Relaxed crystal structures

NaInTe2 (R-3m), relaxed in r2SCAN+rVV10:
{"group": "R-3m", "cell": {"a": 4.278, "c": 22.515}, "sites": [["Na", "3a", 0, 0, 0], ["In", "3b", 0, 0, 0.5], ["Te", "6c", 0, 0, 0.2414]]}
